Relaxed structures from a DFT study of Ti(OiPr)4 adsorbed on hydroxylated α-Al2O3(0001), with 15.3 bridging OH per nm²

They can include metastable forms and reference structures, such as a clean host or a free molecule. Learned potentials proposed many of the starting structures, and made any amorphous part.

A slab (Al49C12H49O88Ti), relaxed in r2SCAN+rVV10 with the first 35 atoms held:
199
Lattice="12.5758 0 0 -6.2879 10.891 0 0 0 31" pbc="T T F"
Al 0.001 0 5
Al 8.085 1.556 5
Al 3.594 3.112 5
Al -0.897 4.668 5
Al 7.187 6.224 5
Al 2.696 7.78 5
Al -1.796 9.335 5
O 11.002 0.59 5.137
O 1.299 1.069 5.137
O 3.871 1.453 5.137
O 6.511 2.146 5.137
O 9.383 2.625 5.137
O -0.621 3.009 5.137
O 2.019 3.702 5.137
O 4.892 4.181 5.137
O 7.464 4.565 5.137
O -2.472 5.258 5.137
O 0.401 5.737 5.137
O 2.972 6.121 5.137
O 5.612 6.814 5.137
O -4.091 7.293 5.137
O -1.519 7.677 5.137
O 1.121 8.369 5.137
O 3.994 8.848 5.137
O 6.565 9.233 5.137
O -3.37 9.925 5.137
O -0.498 10.404 5.137
O 2.074 10.789 5.137
Al 5.391 1.038 6.002
Al 0.899 2.594 6.002
Al 8.984 4.149 6.002
Al 4.492 5.705 6.002
Al 0.001 7.261 6.002
Al -4.49 8.817 6.002
Al 3.594 10.373 6.002
Al 2.697 0.519 6.28
Al 10.781 2.075 6.28
Al 6.287 3.633 6.28
Al 1.798 5.186 6.283
Al -2.693 6.742 6.28
Al 5.391 8.298 6.282
Al 0.898 9.854 6.281
O 4.276 0.066 7.279
O 6.787 0.561 7.278
O 9.599 0.932 7.28
O -0.212 1.617 7.278
O 2.299 2.113 7.28
O 5.104 2.491 7.278
O 7.866 3.179 7.276
O 10.385 3.669 7.274
O 0.615 4.042 7.283
O 3.375 4.738 7.282
O 5.889 5.23 7.277
O 8.701 5.601 7.277
O -1.111 6.285 7.281
O 1.399 6.783 7.284
O 4.205 7.159 7.282
O 6.973 7.844 7.279
O -3.089 8.335 7.277
O -0.283 8.711 7.28
O 2.477 9.403 7.282
O 4.991 9.897 7.278
O -4.77 10.268 7.28
Al 8.081 1.56 8.146
Al -6.281 10.887 8.145
Al 3.594 3.116 8.156
Al -0.897 4.663 8.154
Al 7.186 6.222 8.152
Al 2.695 7.783 8.153
Al -1.795 9.335 8.152
Al 5.387 1.044 8.61
Al 0.907 2.59 8.614
Al 8.979 4.152 8.603
Al 4.485 5.714 8.616
Al 0.003 7.253 8.612
Al -4.489 8.81 8.611
Al 3.592 10.38 8.611
O 9.195 2.517 9.439
O 8.351 0.134 9.459
O 11.203 0.484 9.472
O 1.111 0.962 9.479
O 3.876 1.668 9.47
O 6.688 2.046 9.473
O -0.623 3.197 9.469
O 2.214 3.587 9.464
O 4.704 4.082 9.46
O 7.465 4.798 9.455
O -2.281 5.128 9.461
O 0.211 5.619 9.476
O 2.965 6.359 9.479
O 5.795 6.709 9.469
O 8.308 7.184 9.468
O -1.512 7.879 9.468
O 1.298 8.268 9.473
O 3.809 8.752 9.464
O 6.56 9.447 9.451
O -3.177 9.795 9.466
O -0.693 10.303 9.466
Al 2.716 0.501 10.392
Al 10.762 2.058 10.366
Al 6.288 3.664 10.392
Al 1.8 5.184 10.393
Al -2.682 6.713 10.384
Al 5.391 8.294 10.402
Al 0.888 9.887 10.377
Al 8.084 1.602 10.714
Al 3.603 3.127 10.73
Al -0.918 4.63 10.734
Al 7.177 6.252 10.726
Al 2.68 7.834 10.72
Al -1.804 9.303 10.727
Al 6.283 10.877 10.71
O 9.617 1.083 11.527
O -4.743 10.409 11.531
O 6.875 0.538 11.603
O 2.446 2.001 11.579
O 5.134 2.792 11.643
O 7.689 3.13 11.598
O 10.53 3.502 11.564
H 8.424 3.767 11.602
O 0.634 4.305 11.565
O 3.173 4.677 11.604
O 6.023 5.15 11.577
H 3.94 5.275 11.646
O 8.713 5.747 11.565
O -1.341 6.144 11.647
O 1.488 6.755 11.617
O 4.196 7.347 11.592
O 6.778 7.774 11.62
O -2.911 8.175 11.623
H 7.508 8.417 11.62
O -0.251 9.017 11.629
O 2.275 9.378 11.6
O 5.141 9.781 11.593
H 3.025 9.999 11.607
O -2.23 10.823 11.639
H 4.905 0.391 11.688
H 0.444 2.031 11.653
H -0.486 6.592 11.69
O -0.355 1.481 11.767
H 5.551 1.949 11.848
H 0.18 8.188 11.863
H 7.148 0.139 12.434
H 9.867 1.323 12.431
H 0.833 3.817 12.371
H 6.256 4.783 12.432
H -2.477 7.902 12.436
H 2.734 1.74 12.456
H 10.659 3.248 12.486
H 8.873 6.021 12.468
H 1.803 6.4 12.452
H 4.336 7.673 12.482
H 5.494 9.638 12.479
H -4.69 10.578 12.475
H 8.511 2.473 13.747
H 2.559 3.926 13.716
H -4.208 8.719 13.75
O 10.472 2.001 13.939
O 0.901 2.777 13.903
H 5.998 7.942 13.919
H 8.73 0.015 14
O -6.082 10.613 14.041
Ti -0.348 1.478 14.227
H 3.384 1.699 14.301
C 9.171 2.066 14.526
C 2.034 3.391 14.517
C -4.299 9.161 14.744
H -3.611 10.006 14.809
C 8.701 0.665 14.879
C 5.864 8.45 14.88
H 4.835 8.811 14.966
C 6.845 9.607 14.988
C 2.971 2.338 15.087
H 0.901 5.131 15.08
H 7.677 0.687 15.26
H 9.56 3.996 15.395
H -4.002 8.416 15.487
H 9.347 0.223 15.639
H 3.815 2.813 15.592
C 1.553 4.394 15.552
C 9.173 3.023 15.703
H 6.04 7.722 15.676
H 2.448 1.701 15.801
O -0.342 1.458 16.018
H 2.399 4.917 16.004
H -5.806 10.055 15.988
H 8.157 3.158 16.08
H 0.987 3.894 16.34
H 9.796 2.645 16.514
C -0.455 1.56 17.42
H 10.163 0.634 17.523
H -0.857 2.56 17.644
H 1.589 2.215 17.748
H 5.229 10.4 17.703
H 1.356 0.461 17.839
C 11.156 0.51 17.95
C 0.911 1.43 18.079
H 11.075 0.591 19.036
H 0.806 1.502 19.163

A slab (Al49C12H49O88Ti), relaxed in r2SCAN+rVV10 with the first 35 atoms held:
199
Lattice="12.5758 0 0 -6.2879 10.891 0 0 0 31" pbc="T T F"
Al 0.001 0 5
Al 8.085 1.556 5
Al 3.594 3.112 5
Al -0.897 4.668 5
Al 7.187 6.224 5
Al 2.696 7.78 5
Al -1.796 9.335 5
O 11.002 0.59 5.137
O 1.299 1.069 5.137
O 3.871 1.453 5.137
O 6.511 2.146 5.137
O 9.383 2.625 5.137
O -0.621 3.009 5.137
O 2.019 3.702 5.137
O 4.892 4.181 5.137
O 7.464 4.565 5.137
O -2.472 5.258 5.137
O 0.401 5.737 5.137
O 2.972 6.121 5.137
O 5.612 6.814 5.137
O -4.091 7.293 5.137
O -1.519 7.677 5.137
O 1.121 8.369 5.137
O 3.994 8.848 5.137
O 6.565 9.233 5.137
O -3.37 9.925 5.137
O -0.498 10.404 5.137
O 2.074 10.789 5.137
Al 5.391 1.038 6.002
Al 0.899 2.594 6.002
Al 8.984 4.149 6.002
Al 4.492 5.705 6.002
Al 0.001 7.261 6.002
Al -4.49 8.817 6.002
Al 3.594 10.373 6.002
Al 2.696 0.519 6.28
Al 10.78 2.076 6.281
Al 6.289 3.632 6.282
Al 1.798 5.186 6.281
Al -2.694 6.742 6.281
Al 5.389 8.299 6.282
Al 0.9 9.854 6.28
O 4.28 0.062 7.276
O 6.791 0.558 7.282
O 9.594 0.933 7.282
O -0.216 1.622 7.278
O 2.303 2.112 7.277
O 5.107 2.486 7.282
O 7.866 3.182 7.282
O 10.382 3.672 7.276
O 0.62 4.043 7.277
O 3.379 4.732 7.28
O 5.891 5.23 7.281
O 8.698 5.602 7.279
O -1.11 6.285 7.279
O 1.402 6.781 7.279
O 4.206 7.158 7.282
O 6.967 7.848 7.282
O -3.093 8.338 7.274
O -0.28 8.71 7.278
O 2.476 9.403 7.282
O 4.989 9.896 7.28
O -4.776 10.266 7.278
Al -1.793 9.329 8.139
Al -0.002 0.002 8.151
Al 8.084 1.562 8.156
Al 3.597 3.11 8.155
Al -0.894 4.662 8.153
Al 7.188 6.228 8.152
Al 2.694 7.782 8.156
Al 5.398 1.03 8.61
Al 0.902 2.591 8.607
Al 8.981 4.158 8.613
Al 4.491 5.705 8.61
Al 0.002 7.249 8.612
Al -4.497 8.821 8.61
Al 3.588 10.381 8.614
O 1.118 0.958 9.449
O -1.526 7.883 9.449
O 8.358 0.115 9.483
O 11.181 0.49 9.475
O 3.882 1.641 9.476
O 6.699 2.033 9.47
O 9.198 2.523 9.455
O -0.614 3.238 9.455
O 2.218 3.566 9.466
O 4.704 4.072 9.466
O 7.458 4.808 9.469
O -2.285 5.147 9.466
O 0.23 5.623 9.47
O 2.977 6.326 9.472
O 5.786 6.716 9.474
O 8.298 7.191 9.459
O 1.307 8.24 9.471
O 3.792 8.751 9.471
O 6.554 9.468 9.462
O -3.176 9.815 9.454
O -0.685 10.292 9.474
Al 2.691 0.491 10.385
Al 10.785 2.106 10.392
Al 6.295 3.651 10.373
Al 1.819 5.151 10.39
Al -2.695 6.724 10.403
Al 5.376 8.334 10.382
Al 0.905 9.838 10.393
Al 0.004 0.046 10.722
Al 8.104 1.579 10.729
Al 3.594 3.061 10.735
Al -0.899 4.69 10.727
Al 7.17 6.285 10.723
Al 2.678 7.753 10.733
Al -1.821 9.298 10.694
O -0.27 8.866 11.541
O -4.761 10.419 11.549
O 6.9 0.487 11.6
O 9.626 1.233 11.642
O -0.395 1.575 11.601
O 2.47 1.943 11.586
H 0.344 2.208 11.609
O 5.154 2.782 11.614
O 7.673 3.131 11.588
O -2.056 3.591 11.573
H 8.437 3.731 11.636
O 0.638 4.186 11.566
O 3.174 4.581 11.643
O 5.974 5.199 11.605
O 8.685 5.774 11.585
O -1.307 6.208 11.62
O 1.577 6.617 11.628
H -0.576 6.848 11.633
O 4.231 7.471 11.634
O 6.761 7.821 11.602
O -2.971 8.207 11.561
H 7.509 8.444 11.616
O 2.238 9.277 11.64
O 5.077 9.876 11.606
H 4.936 0.368 11.674
H 4.022 5.044 11.676
H 3.079 9.743 11.701
O -2.195 10.783 11.714
H 10.051 0.396 11.854
H 5.55 1.944 11.867
H 4.657 6.646 11.885
H -1.831 3.225 12.431
H 6.269 4.815 12.436
H 5.357 9.48 12.437
H 7.153 0.241 12.495
H 2.677 1.657 12.485
H 0.796 4.451 12.472
H 8.853 6.083 12.476
H 1.989 6.36 12.457
H -2.69 8.157 12.484
H -0.217 9.058 12.48
H -4.521 10.649 12.459
H 6.756 2.369 13.602
H 0.551 1.155 13.772
H -1.344 6.945 13.848
O 2.442 0.455 13.983
O -1.837 8.9 14.032
H 4.533 3.319 14.055
O 5.522 0.849 14.153
H 0.736 8.196 14.254
Ti -2.182 10.663 14.435
C 6.213 2.047 14.499
C 1.218 0.868 14.596
C -1.338 7.707 14.639
H 6.739 9.747 14.655
H 1.894 2.894 14.872
C 5.218 3.128 14.882
H 5.742 4.058 15.12
C 0.096 7.918 15.095
H 7.861 0.918 15.318
C -5.688 10.588 15.338
H -3.28 7.131 15.377
C 1.464 2.086 15.468
H 0.496 7 15.533
C 7.218 1.755 15.598
H 7.851 2.629 15.766
H 4.646 2.826 15.765
C -2.265 7.267 15.758
H 0.144 8.708 15.847
H 5.917 10.866 15.755
H 0.527 2.438 15.906
H -5.036 10.258 16.149
H -1.927 6.32 16.184
O -2.29 10.643 16.219
H 2.159 1.848 16.275
H 6.711 1.512 16.534
H -2.296 8.019 16.547
H 0.047 10.41 17.442
C 4.26 0.122 17.556
H 4.482 1.199 17.566
H 2.172 0.433 18.052
H -1.032 9.186 18.13
C -0.82 10.256 18.084
H -3.518 9.69 18.375
C -3.261 10.751 18.408
H -0.571 10.601 19.09
H 3.221 0.137 19.445

A slab (Al49C12H49O88Ti), relaxed in r2SCAN+rVV10 with the first 35 atoms held:
199
Lattice="12.5758 0 0 -6.2879 10.891 0 0 0 31" pbc="T T F"
Al 0.001 0 5
Al 8.085 1.556 5
Al 3.594 3.112 5
Al -0.897 4.668 5
Al 7.187 6.224 5
Al 2.696 7.78 5
Al -1.796 9.335 5
O 11.002 0.59 5.137
O 1.299 1.069 5.137
O 3.871 1.453 5.137
O 6.511 2.146 5.137
O 9.383 2.625 5.137
O -0.621 3.009 5.137
O 2.019 3.702 5.137
O 4.892 4.181 5.137
O 7.464 4.565 5.137
O -2.472 5.258 5.137
O 0.401 5.737 5.137
O 2.972 6.121 5.137
O 5.612 6.814 5.137
O -4.091 7.293 5.137
O -1.519 7.677 5.137
O 1.121 8.369 5.137
O 3.994 8.848 5.137
O 6.565 9.233 5.137
O -3.37 9.925 5.137
O -0.498 10.404 5.137
O 2.074 10.789 5.137
Al 5.391 1.038 6.002
Al 0.899 2.594 6.002
Al 8.984 4.149 6.002
Al 4.492 5.705 6.002
Al 0.001 7.261 6.002
Al -4.49 8.817 6.002
Al 3.594 10.373 6.002
Al 2.696 0.519 6.28
Al 10.779 2.075 6.282
Al 6.29 3.631 6.281
Al 1.797 5.187 6.28
Al -2.694 6.742 6.282
Al 5.391 8.299 6.281
Al 0.899 9.855 6.281
O 4.276 0.064 7.277
O 6.788 0.558 7.279
O 9.596 0.933 7.281
O -0.218 1.621 7.281
O 2.296 2.113 7.277
O 5.105 2.487 7.277
O 7.87 3.178 7.28
O 10.383 3.671 7.279
O 0.614 4.044 7.278
O 3.377 4.732 7.278
O 5.891 5.226 7.278
O 8.701 5.601 7.28
O -1.114 6.289 7.28
O 1.399 6.782 7.278
O 4.209 7.155 7.278
O 6.971 7.844 7.279
O -3.093 8.342 7.282
O -0.282 8.713 7.28
O 2.478 9.4 7.28
O 4.99 9.895 7.277
O -4.773 10.268 7.283
Al 3.593 3.108 8.145
Al 2.697 7.777 8.149
Al -1.792 9.338 8.148
Al 8.085 1.555 8.155
Al -0.897 4.666 8.152
Al 7.189 6.223 8.15
Al 6.284 10.887 8.155
Al 5.392 1.039 8.61
Al 0.892 2.593 8.609
Al 8.981 4.147 8.613
Al 4.491 5.701 8.609
Al -0.001 7.262 8.611
Al -4.491 8.823 8.614
Al 3.587 10.375 8.615
O 8.356 0.117 9.469
O 11.183 0.474 9.476
O 1.101 0.963 9.462
O 3.867 1.656 9.463
O 6.701 2.039 9.457
O 9.2 2.519 9.471
O -0.621 3.234 9.468
O 2.203 3.589 9.46
O 4.706 4.067 9.459
O 7.463 4.787 9.466
O -2.287 5.144 9.47
O 0.215 5.633 9.466
O 2.974 6.343 9.46
O 5.795 6.696 9.468
O 8.298 7.189 9.466
O -1.525 7.897 9.455
O 1.305 8.254 9.469
O 3.808 8.742 9.464
O 6.557 9.451 9.455
O -3.173 9.828 9.482
O -0.695 10.304 9.473
Al 2.67 0.527 10.384
Al 10.782 2.072 10.392
Al 6.292 3.624 10.392
Al 1.801 5.183 10.378
Al -2.693 6.738 10.385
Al 5.391 8.295 10.378
Al 0.896 9.845 10.406
Al 12.558 0.017 10.736
Al 8.064 1.569 10.728
Al 3.576 3.123 10.709
Al -0.918 4.69 10.724
Al 7.164 6.234 10.722
Al 2.677 7.8 10.717
Al -1.805 9.342 10.714
O 5.119 2.655 11.535
O -4.752 10.448 11.531
O 6.907 0.453 11.569
H 4.883 0.584 11.632
O 9.605 1.096 11.574
O -0.421 1.543 11.633
O 2.455 1.991 11.575
O 7.665 3.092 11.634
O -2.04 3.557 11.617
O 0.624 4.217 11.579
O 3.18 4.652 11.615
O 6.037 5.111 11.61
H 3.943 5.255 11.635
O 8.707 5.767 11.568
O -1.323 6.213 11.632
O 1.566 6.657 11.612
O 4.219 7.324 11.57
O 6.775 7.769 11.615
O -2.954 8.229 11.587
H 7.536 8.373 11.575
O -0.278 8.87 11.561
O 2.278 9.318 11.625
O 5.152 9.772 11.621
H 3.016 9.95 11.647
H 0.342 2.146 11.653
H 8.422 3.702 11.654
H -0.586 6.848 11.664
O -2.154 10.856 11.773
H 2.834 1.737 12.426
H -1.632 3.261 12.434
H 6.41 4.792 12.435
H 1.998 6.349 12.413
H -2.604 7.984 12.446
H 5.56 9.482 12.441
H 7.039 0.219 12.491
H 9.754 1.355 12.483
H 5.232 2.719 12.484
H 0.756 4.539 12.471
H 8.888 6.006 12.476
H 4.367 7.62 12.468
H -0.221 9.223 12.462
H -4.468 10.357 12.451
H 2.991 3.563 13.619
H 1.272 8.108 13.648
H 7.544 8.349 13.784
O 3.868 1.777 14.007
O -3.661 9.829 13.956
O -0.468 10.125 14.008
H 2.221 10.384 14.016
H 1.203 1.949 14.157
Ti -2.175 10.86 14.211
C 3.118 2.896 14.482
H -2.906 7.333 14.544
H -0.133 7.554 14.577
C 0.778 8.156 14.62
C -4.462 8.839 14.585
C 1.749 2.447 14.962
C 0.455 9.601 14.964
H 6.537 10.247 15.015
C 1.703 10.469 14.975
H 7.731 0.624 15.154
H 4.905 3.881 15.182
H 1.161 3.308 15.292
C -3.585 7.799 15.263
H 1.44 7.73 15.38
C 3.904 3.641 15.545
C -5.431 9.51 15.545
H 8.378 7.012 15.707
H 1.844 1.753 15.802
H 3.397 4.577 15.793
H 2.389 10.145 15.762
H -0.031 9.641 15.946
H -2.982 8.26 16.047
H 6.481 8.773 16.002
O -2.134 10.797 16.008
H -4.882 10.027 16.335
H 3.996 3.049 16.457
H 5.813 1.742 16.86
C 4.223 0.357 17.337
H 3.441 1.12 17.473
H 6.365 0.232 17.6
C 5.579 0.99 17.615
H -1.595 9.309 18.148
H -3.33 9.66 18.093
C -2.347 10.09 18.283
H 5.581 1.469 18.596
H -2.312 10.428 19.321

A slab (Al49C12H49O88Ti), relaxed in r2SCAN+rVV10 with the first 35 atoms held:
199
Lattice="12.5758 0 0 -6.2879 10.891 0 0 0 31" pbc="T T F"
Al 0.001 0 5
Al 8.085 1.556 5
Al 3.594 3.112 5
Al -0.897 4.668 5
Al 7.187 6.224 5
Al 2.696 7.78 5
Al -1.796 9.335 5
O 11.002 0.59 5.137
O 1.299 1.069 5.137
O 3.871 1.453 5.137
O 6.511 2.146 5.137
O 9.383 2.625 5.137
O -0.621 3.009 5.137
O 2.019 3.702 5.137
O 4.892 4.181 5.137
O 7.464 4.565 5.137
O -2.472 5.258 5.137
O 0.401 5.737 5.137
O 2.972 6.121 5.137
O 5.612 6.814 5.137
O -4.091 7.293 5.137
O -1.519 7.677 5.137
O 1.121 8.369 5.137
O 3.994 8.848 5.137
O 6.565 9.233 5.137
O -3.37 9.925 5.137
O -0.498 10.404 5.137
O 2.074 10.789 5.137
Al 5.391 1.038 6.002
Al 0.899 2.594 6.002
Al 8.984 4.149 6.002
Al 4.492 5.705 6.002
Al 0.001 7.261 6.002
Al -4.49 8.817 6.002
Al 3.594 10.373 6.002
Al 2.696 0.519 6.281
Al 10.78 2.075 6.279
Al 6.289 3.631 6.282
Al 1.798 5.187 6.281
Al -2.695 6.743 6.282
Al 5.391 8.298 6.281
Al 0.899 9.854 6.281
O 4.277 0.065 7.281
O 6.788 0.557 7.28
O 9.597 0.932 7.277
O -0.218 1.622 7.277
O 2.299 2.115 7.278
O 5.106 2.487 7.282
O 7.868 3.177 7.281
O 10.382 3.671 7.278
O 0.615 4.045 7.278
O 3.378 4.732 7.28
O 5.891 5.226 7.279
O 8.7 5.601 7.279
O -1.114 6.289 7.28
O 1.399 6.782 7.278
O 4.208 7.155 7.28
O 6.97 7.845 7.279
O -3.093 8.342 7.281
O -0.282 8.714 7.282
O 2.479 9.399 7.281
O 4.991 9.894 7.277
O -4.773 10.268 7.279
Al 8.086 1.554 8.148
Al -0.898 4.668 8.149
Al -6.288 10.89 8.148
Al 3.594 3.11 8.152
Al 7.189 6.225 8.152
Al 2.697 7.776 8.152
Al -1.794 9.335 8.152
Al 5.387 1.037 8.614
Al 0.895 2.595 8.606
Al 8.981 4.152 8.612
Al 4.491 5.702 8.612
Al -0.004 7.262 8.613
Al -4.491 8.82 8.616
Al 3.59 10.37 8.611
O 1.101 0.962 9.448
O 8.361 0.117 9.463
O 11.182 0.475 9.467
O 3.868 1.658 9.474
O 6.696 2.032 9.469
O 9.2 2.518 9.462
O -0.621 3.234 9.462
O 2.205 3.588 9.462
O 4.704 4.069 9.465
O 7.463 4.788 9.466
O -2.291 5.146 9.471
O 0.218 5.631 9.464
O 2.974 6.34 9.466
O 5.796 6.698 9.469
O 8.298 7.188 9.465
O -1.527 7.9 9.455
O 1.307 8.254 9.47
O 3.808 8.742 9.467
O 6.56 9.452 9.458
O -3.177 9.832 9.477
O -0.692 10.306 9.484
Al 2.666 0.518 10.385
Al 10.782 2.073 10.38
Al 6.289 3.629 10.388
Al 1.802 5.179 10.385
Al -2.696 6.745 10.404
Al 5.393 8.295 10.386
Al 0.902 9.846 10.396
Al 12.555 0.014 10.719
Al 8.071 1.569 10.713
Al 3.571 3.115 10.724
Al -0.917 4.69 10.716
Al 7.165 6.243 10.723
Al 2.676 7.796 10.725
Al -1.814 9.346 10.723
O -0.266 8.863 11.544
O 6.946 0.439 11.604
O 9.609 1.099 11.568
O -0.418 1.549 11.615
O 2.434 1.989 11.564
H 0.338 2.162 11.606
O 5.116 2.647 11.557
O 7.678 3.101 11.612
O -2.041 3.557 11.611
H 8.429 3.719 11.641
O 0.621 4.211 11.575
O 3.175 4.638 11.635
O 6.037 5.108 11.61
O 8.699 5.773 11.586
O -1.311 6.211 11.613
O 1.565 6.655 11.622
H -0.579 6.851 11.627
O 4.218 7.322 11.571
O 6.767 7.768 11.627
O -2.959 8.232 11.578
H 7.521 8.383 11.639
O 2.28 9.319 11.634
O 5.146 9.777 11.618
O -4.769 10.443 11.553
H 4.855 0.585 11.693
H 3.935 5.246 11.652
H 3.037 9.929 11.652
O -2.176 10.844 11.771
H 7.319 0.111 12.426
H -1.631 3.264 12.428
H 6.425 4.824 12.442
H 2 6.357 12.425
H 5.57 9.485 12.429
H 9.775 1.356 12.474
H 2.626 1.681 12.459
H 5.209 2.871 12.482
H 0.77 4.517 12.47
H 8.837 6.109 12.473
H 4.382 7.599 12.472
H -2.651 8.14 12.49
H -0.204 9.04 12.485
H -4.592 10.713 12.469
H 6.903 2.115 13.368
H 0.618 1.59 13.819
H -2.141 6.286 13.785
O 2.353 0.554 13.935
H 0.173 7.214 13.854
O -1.836 8.987 14.038
O 5.38 1.103 14.241
H 2.423 3.195 14.271
Ti -2.226 10.789 14.276
C 6.531 1.913 14.376
H 5.339 3.723 14.472
C 1.359 1.343 14.591
H 7.837 0.215 14.686
C -2.394 6.751 14.742
H -3.447 7.044 14.752
C -0.033 7.619 14.849
C 6.157 3.242 15.016
H 7.018 3.915 15.005
C -1.508 7.965 14.979
H 0.588 8.506 14.995
C 7.614 1.18 15.149
C 1.982 2.633 15.1
H 8.532 1.774 15.158
H -6.072 10.528 15.234
H -2.24 6.013 15.534
H 1.229 3.262 15.58
H 0.255 6.874 15.595
C 0.68 0.523 15.672
H 2.769 2.417 15.828
H -1.708 8.364 15.98
H 5.835 3.109 16.051
O -2.363 10.671 16.086
H 7.312 1.002 16.183
H -0.098 1.111 16.165
H 1.405 0.197 16.418
H 5.096 1.21 16.945
H -0.011 9.892 17
C 4.559 0.295 17.236
C -0.723 10.179 17.774
H 2.821 1.4 17.913
H -1.239 9.28 18.12
C 3.516 0.647 18.285
H -3.342 10.647 18.556
H -0.17 10.604 18.615
H 3.998 1.036 19.184

The free adsorbate (C12H28O4Ti), relaxed in r2SCAN+rVV10:
45
C12H28O4Ti
Ti -0.113 0.332 -0.459
C 2.088 3.175 -0.497
C 2.393 1.906 -1.277
C 3.52 1.102 -0.649
O 1.232 1.108 -1.379
H 1.271 3.723 -0.968
H 1.789 2.924 0.523
H 2.965 3.823 -0.457
H 2.678 2.177 -2.302
H 3.246 0.807 0.368
H 3.715 0.201 -1.229
H 4.437 1.692 -0.602
C -1.271 -0.252 2.914
C -0.247 0.81 2.551
C 1.166 0.393 2.926
O -0.313 1.089 1.165
H -1.261 -0.449 3.987
H -2.274 0.072 2.632
H -1.043 -1.181 2.385
H -0.496 1.745 3.072
H 1.88 1.17 2.65
H 1.246 0.216 4
H 1.43 -0.528 2.4
C 2.046 -2.562 -1.238
C 0.678 -2.681 -0.588
C -0.354 -3.3 -1.516
O 0.233 -1.409 -0.171
H 2.418 -3.544 -1.535
H 1.984 -1.927 -2.125
H 2.758 -2.115 -0.545
H 0.763 -3.301 0.315
H -0.47 -2.682 -2.409
H -1.32 -3.371 -1.018
H -0.045 -4.301 -1.823
C -3.484 1.696 -0.475
C -3.029 0.527 -1.332
C -3.51 -0.808 -0.787
O -1.621 0.527 -1.441
H -4.574 1.738 -0.426
H -3.118 2.636 -0.889
H -3.091 1.593 0.539
H -3.421 0.656 -2.35
H -4.601 -0.841 -0.745
H -3.162 -1.625 -1.419
H -3.12 -0.964 0.223
